Relaxed structures: In0.3125Ga0.6875As/Al0.75Ga0.25As0.6875Sb0.3125 on GaAs(001)

Each layer is strained to the substrate's lattice, and an alloy is one quasirandom cell.

A superlattice of the two layers (Al19As42Ga20In9Sb6), relaxed in r2SCAN:
96
Lattice="7.9917 0 0 0 7.9917 0 0 0 35.6574" pbc="T T T"
In 0.03 4.009 0.732
Ga 3.973 4.004 0.731
In 3.994 0.004 0.755
In 0.011 7.975 0.774
As 5.904 4.075 2.214
As 2.09 3.987 2.327
As 2.007 0.01 2.426
As 5.993 7.907 2.356
Ga 2.016 2.017 3.817
In 5.983 2.033 3.802
Ga 2.017 5.975 3.788
Ga 5.976 5.956 3.756
As 4.018 5.983 5.211
As 7.971 5.969 5.185
As 0.087 2.01 5.316
As 3.913 2.001 5.338
Ga 4 4.03 6.679
Ga 7.988 4.029 6.676
Ga 7.985 7.949 6.669
Ga 4.001 7.951 6.671
As 2 4.096 8.043
As 5.978 0 8.13
As 5.992 3.998 8.112
As 2.009 7.889 8.061
Ga 2.017 5.977 9.545
In 2.018 2.012 9.563
Ga 5.971 2.015 9.569
Ga 5.977 5.982 9.557
As 0.019 5.987 10.91
As 7.898 1.998 11.035
As 3.978 5.91 11.003
As 4.084 2.101 11.126
In 0.011 4.037 12.611
Ga 3.996 4.047 12.604
In 0.032 7.945 12.597
In 3.977 7.962 12.593
As 5.902 4.12 14.113
As 2.095 4.003 14.182
As 5.999 7.872 14.164
As 2.006 0.006 14.281
In 5.983 2 15.598
Ga 2.023 2.025 15.663
Ga 2.02 5.978 15.66
Ga 5.971 5.998 15.654
As 0.073 2.003 17.138
As 4.01 6.004 17.108
As 7.977 5.988 17.069
As 3.936 1.988 17.171
Al 4.08 4.008 18.516
Al 7.918 4.008 18.505
Al 0.003 7.979 18.532
Ga 3.99 7.979 18.573
As 6.002 0.003 19.989
As 5.998 3.99 20.018
As 1.985 7.979 19.982
Sb 2.003 4.007 20.052
Al 5.991 6.004 21.435
Al 2.005 1.87 21.521
Al 5.983 1.985 21.453
Al 1.994 6.121 21.531
As 4.001 1.96 22.936
As 7.98 1.956 22.892
As 4.005 6.032 22.895
As 7.974 6.034 22.89
Al 0.083 3.998 24.243
Ga 3.924 4.022 24.301
Ga 4.013 7.964 24.397
Al 7.982 7.987 24.356
As 1.969 4.026 25.785
Sb 6.015 4.014 25.83
As 1.977 7.97 25.794
As 6.02 7.953 25.792
Al 1.987 2.002 27.175
Al 5.992 1.852 27.267
Al 1.895 6.002 27.276
Ga 6.07 6.108 27.372
Sb 0.011 1.955 28.873
Sb 3.976 1.958 28.86
Sb 3.975 6.027 28.866
As 0.01 6.06 28.868
Al 7.885 4.107 30.323
Al 4.128 3.991 30.442
Al 0.014 7.906 30.504
Ga 3.964 7.99 30.547
Sb 1.979 4.003 31.876
As 6.037 4.015 31.926
As 5.984 7.978 31.945
As 1.991 7.98 31.981
Al 1.997 1.934 33.449
Al 5.995 2.007 33.36
Al 5.969 5.988 33.388
Al 2.022 6.054 33.452
As 7.971 1.976 34.787
As 4.013 2.084 34.843
As 7.985 6.013 34.758
As 3.998 5.917 34.86
